Relaxed surfaces of Ru2FeSi (Fm-3m)

Miller indices refer to the conventional cell with roughly a = 5.9 Å. A slab's termination, or an adsorbate's site, needn't be the most stable one. Unless it was free, the lattice is the bulk crystal's, which may come from another functional.

A (110) slab (4 Fe, 8 Ru and 4 Si atoms, net moment 14.1 μB), relaxed in RPBE:
16
Lattice="4.2008 0 0 0 5.9408 0 0 0 20.7212" pbc="T T F"
Fe 0 2.97 7.123
Si 0 0 7.245
Ru 2.1 1.481 7.318
Ru 2.1 4.46 7.318
Fe 2.1 0 9.298
Ru 0 1.498 9.331
Si 2.1 2.97 9.307
Ru 0 4.443 9.331
Si 0 0 11.414
Ru 2.1 1.473 11.39
Fe 0 2.97 11.423
Ru 2.1 4.468 11.39
Ru 0 1.489 13.403
Ru 0 4.452 13.403
Si 2.1 2.97 13.476
Fe 2.1 0 13.598

A (110) slab with H added as an adsorbate (8 Fe, 1 H, 16 Ru and 8 Si atoms, net moment 28.1 μB), relaxed in RPBE with the first 16 atoms held:
33
Lattice="4.2008 5.9408 0 -4.2008 5.9408 0 0 0 20.7212" pbc="T T F"
Fe 0 2.97 5.873
Fe 0 8.911 5.873
Si 0 0 5.995
Si 0 5.941 5.995
Ru -2.1 4.46 6.068
Ru 2.1 4.46 6.068
Ru -2.1 7.422 6.068
Ru 2.1 7.422 6.068
Fe -2.1 5.941 8.048
Fe 2.1 5.941 8.048
Ru 0 1.498 8.081
Si -2.1 2.97 8.057
Si 2.1 2.97 8.057
Ru 0 4.443 8.081
Ru 0 7.438 8.081
Ru 0 10.384 8.081
Ru -2.101 4.467 10.137
Ru 2.103 4.469 10.143
Ru -2.101 7.415 10.137
Ru 2.103 7.413 10.143
Si 0 0 10.163
Fe 0 2.975 10.173
Si -0.003 5.941 10.164
Fe 0 8.906 10.173
Ru 0.009 1.496 12.148
Ru 0.009 10.385 12.148
Si -2.091 2.965 12.226
Ru -0.003 4.456 12.172
Ru -0.003 7.425 12.172
Si -2.091 8.916 12.226
Fe -2.114 5.941 12.358
Fe 2.128 5.941 12.377
H 0.471 5.941 13.242

A (110) slab with H added as an adsorbate (8 Fe, 1 H, 16 Ru and 8 Si atoms, net moment 28.2 μB), relaxed in RPBE with the first 16 atoms held:
33
Lattice="4.2008 5.9408 0 -4.2008 5.9408 0 0 0 20.7212" pbc="T T F"
Fe 0 2.97 5.873
Fe 0 8.911 5.873
Si 0 0 5.995
Si 0 5.941 5.995
Ru -2.1 4.46 6.068
Ru 2.1 4.46 6.068
Ru -2.1 7.422 6.068
Ru 2.1 7.422 6.068
Fe -2.1 5.941 8.048
Fe 2.1 5.941 8.048
Ru 0 1.498 8.081
Si -2.1 2.97 8.057
Si 2.1 2.97 8.057
Ru 0 4.443 8.081
Ru 0 7.438 8.081
Ru 0 10.384 8.081
Ru -2.1 4.469 10.142
Ru 2.1 4.469 10.142
Ru -2.1 7.412 10.142
Ru 2.1 7.412 10.142
Si 0 0 10.163
Fe 0 2.97 10.168
Si 0 5.941 10.168
Fe 0 8.912 10.168
Ru 0 1.494 12.149
Ru 0 10.387 12.149
Si -2.1 2.97 12.231
Si 2.1 2.97 12.231
Ru 0 4.443 12.17
Ru 0 7.439 12.17
Fe -2.105 5.941 12.382
Fe 2.105 5.941 12.382
H 0 5.941 13.261

A (110) slab with CH3 added as an adsorbate (1 C, 8 Fe, 3 H, 16 Ru and 8 Si atoms, net moment 27.8 μB), relaxed in RPBE with the first 16 atoms held:
36
Lattice="4.2008 5.9408 0 -4.2008 5.9408 0 0 0 20.7212" pbc="T T F"
Fe 0 2.97 5.873
Fe 0 8.911 5.873
Si 0 0 5.995
Si 0 5.941 5.995
Ru -2.1 4.46 6.068
Ru 2.1 4.46 6.068
Ru -2.1 7.422 6.068
Ru 2.1 7.422 6.068
Fe -2.1 5.941 8.048
Fe 2.1 5.941 8.048
Ru 0 1.498 8.081
Si -2.1 2.97 8.057
Si 2.1 2.97 8.057
Ru 0 4.443 8.081
Ru 0 7.438 8.081
Ru 0 10.384 8.081
Ru -2.102 4.469 10.147
Ru 2.109 4.464 10.132
Ru -2.102 7.413 10.147
Ru 2.109 7.417 10.132
Fe 0.002 2.963 10.182
Si -4.199 5.941 10.165
Si -0.003 5.941 10.155
Fe 0.002 8.919 10.182
Ru 0.014 4.461 12.142
Ru 0.014 7.421 12.142
Ru 0.01 1.469 12.186
Si -2.078 2.957 12.202
Si -2.078 8.925 12.202
Ru 0.01 10.413 12.186
Fe 2.072 5.941 12.326
Fe -2.069 5.941 12.384
C -3.452 5.941 13.978
H 0.171 0.893 14.327
H 0.169 10.991 14.328
H -2.51 5.941 14.57
